Relaxed structures: CdSe/Zn0.375Mg0.625Te on ZnTe(110)

Each layer is strained to the substrate's lattice, and an alloy is one quasirandom cell.

Bulk Zn0.375Mg0.625Te, strained in its (110) plane (10 Mg, 16 Te and 6 Zn atoms), relaxed in r2SCAN+rVV10:
32
Lattice="8.6083 0 0 0 12.174 0 0 0 9.2287" pbc="T T T"
Zn 0.038 6.093 1.139
Te 2.104 10.657 1.147
Zn 0.03 0.051 1.159
Mg 4.303 0.108 1.153
Te 2.144 4.528 1.153
Te 6.463 4.656 1.166
Zn 4.268 6.07 1.153
Te 6.531 10.677 1.157
Te 0.054 1.498 3.363
Zn 2.102 3.117 3.427
Mg 6.486 3.144 3.449
Te 4.291 7.486 3.373
Mg 2.123 9.13 3.427
Mg 6.486 9.115 3.448
Te 4.236 1.605 3.458
Te 0.016 7.408 3.461
Te 2.166 10.588 5.75
Mg 0.03 0.105 5.77
Mg 4.301 0.109 5.766
Te 2.068 4.425 5.769
Te 6.512 4.566 5.784
Zn 0.033 6.06 5.76
Mg 4.247 6.096 5.772
Te 6.467 10.611 5.77
Te 4.235 1.602 8.077
Zn 2.101 3.115 8.111
Mg 6.485 3.141 8.122
Te 0.024 7.418 8.058
Mg 6.487 9.116 8.093
Mg 2.126 9.153 8.078
Te 0.054 1.494 8.179
Te 4.288 7.493 8.168

A superlattice of the two layers (32 Cd, 20 Mg, 32 Se, 32 Te and 12 Zn atoms), relaxed in r2SCAN:
128
Lattice="8.6083 0 0 0 12.174 0 0 0 35.8434" pbc="T T T"
Se 2.146 4.437 0.952
Cd 0.03 6.03 1.04
Cd 4.271 6.007 1.11
Se 2.147 10.581 1.108
Se 6.465 10.589 1.07
Cd 0.008 12.139 1.124
Cd 4.3 12.128 1.102
Se 6.462 4.524 1.155
Cd 2.155 2.983 3.181
Se 0.007 7.514 3.241
Cd 6.459 9.05 3.237
Se 0.006 1.445 3.307
Se 4.302 1.439 3.289
Cd 6.456 2.965 3.291
Se 4.299 7.519 3.284
Cd 2.152 9.055 3.276
Se 2.155 4.471 5.391
Cd 0.009 6.02 5.434
Se 6.461 10.553 5.427
Se 6.46 4.489 5.455
Cd 4.301 6.017 5.467
Se 2.155 10.563 5.45
Cd 0.002 12.098 5.477
Cd 4.31 12.097 5.46
Se 0.005 1.437 7.647
Se 4.306 1.441 7.625
Cd 2.153 2.985 7.589
Cd 6.462 2.976 7.623
Se 0.005 7.511 7.626
Se 4.307 7.517 7.647
Cd 2.153 9.053 7.624
Cd 6.462 9.055 7.615
Se 2.155 4.468 9.792
Se 6.462 4.483 9.796
Cd 0.009 6.018 9.821
Cd 4.304 6.013 9.832
Se 2.155 10.567 9.794
Se 6.46 10.563 9.796
Cd 0.004 12.107 9.831
Cd 4.308 12.105 9.801
Se 0.003 1.419 12.024
Se 4.307 1.428 11.982
Cd 2.152 2.968 11.978
Cd 6.464 2.962 11.955
Se 0.005 7.516 12.009
Se 4.307 7.514 12.014
Cd 2.156 9.051 11.957
Cd 6.46 9.054 11.971
Se 6.467 4.501 14.104
Se 2.153 10.55 14.137
Se 2.148 4.489 14.152
Cd 0.007 6.034 14.216
Cd 4.305 6.017 14.212
Se 6.461 10.53 14.172
Cd 4.313 12.075 14.151
Cd 8.606 12.084 14.213
Se 4.306 1.503 16.265
Cd 6.484 3.003 16.274
Cd 2.14 9.04 16.306
Se 0.006 1.44 16.387
Cd 2.135 3.018 16.353
Se 0.011 7.479 16.449
Se 4.292 7.502 16.415
Cd 6.467 9.027 16.364
Mg 4.304 0.206 18.435
Zn 0.022 0.139 18.46
Te 6.453 4.719 18.483
Zn 0.022 6.18 18.548
Zn 4.278 6.183 18.482
Te 2.108 10.751 18.514
Te 2.15 4.645 18.646
Te 6.519 10.769 18.562
Te 0.043 1.573 20.697
Te 4.305 7.587 20.718
Te 4.234 1.654 20.788
Mg 6.469 3.223 20.78
Mg 2.125 9.222 20.795
Mg 6.489 9.224 20.843
Zn 2.105 3.178 20.864
Te 0.007 7.503 20.857
Mg 0.022 0.181 23.105
Mg 4.278 0.171 23.108
Te 6.501 4.632 23.124
Zn 0.029 6.122 23.137
Mg 4.257 6.194 23.115
Te 2.148 10.649 23.135
Te 2.083 4.508 23.17
Te 6.456 10.696 23.166
Te 4.232 1.653 25.428
Te 0.01 7.485 25.432
Te 0.043 1.57 25.516
Zn 2.104 3.172 25.494
Mg 6.468 3.212 25.465
Te 4.293 7.571 25.518
Mg 2.12 9.211 25.474
Mg 6.487 9.202 25.486
Zn 0.026 0.142 27.73
Mg 4.289 0.174 27.741
Zn 0.029 6.137 27.729
Zn 4.269 6.135 27.727
Te 2.147 4.591 27.75
Te 6.452 4.702 27.758
Te 2.091 10.728 27.762
Te 6.526 10.765 27.76
Te 0.039 1.586 29.934
Te 4.296 7.582 29.928
Zn 2.105 3.175 30.02
Te 0.013 7.486 30.025
Mg 6.491 9.207 30.044
Te 4.236 1.661 30.05
Mg 6.468 3.228 30.067
Mg 2.122 9.216 30.06
Mg 0.021 0.173 32.313
Te 2.093 4.503 32.349
Zn 0.031 6.117 32.297
Mg 4.266 6.189 32.307
Mg 4.286 0.168 32.356
Te 6.504 4.621 32.425
Te 2.152 10.653 32.401
Te 6.459 10.688 32.373
Te 0.012 7.555 34.533
Te 0.044 1.595 34.686
Te 4.264 1.626 34.693
Zn 2.142 3.157 34.678
Te 4.302 7.611 34.669
Mg 6.48 9.255 34.743
Mg 6.472 3.245 34.819
Mg 2.137 9.259 34.784
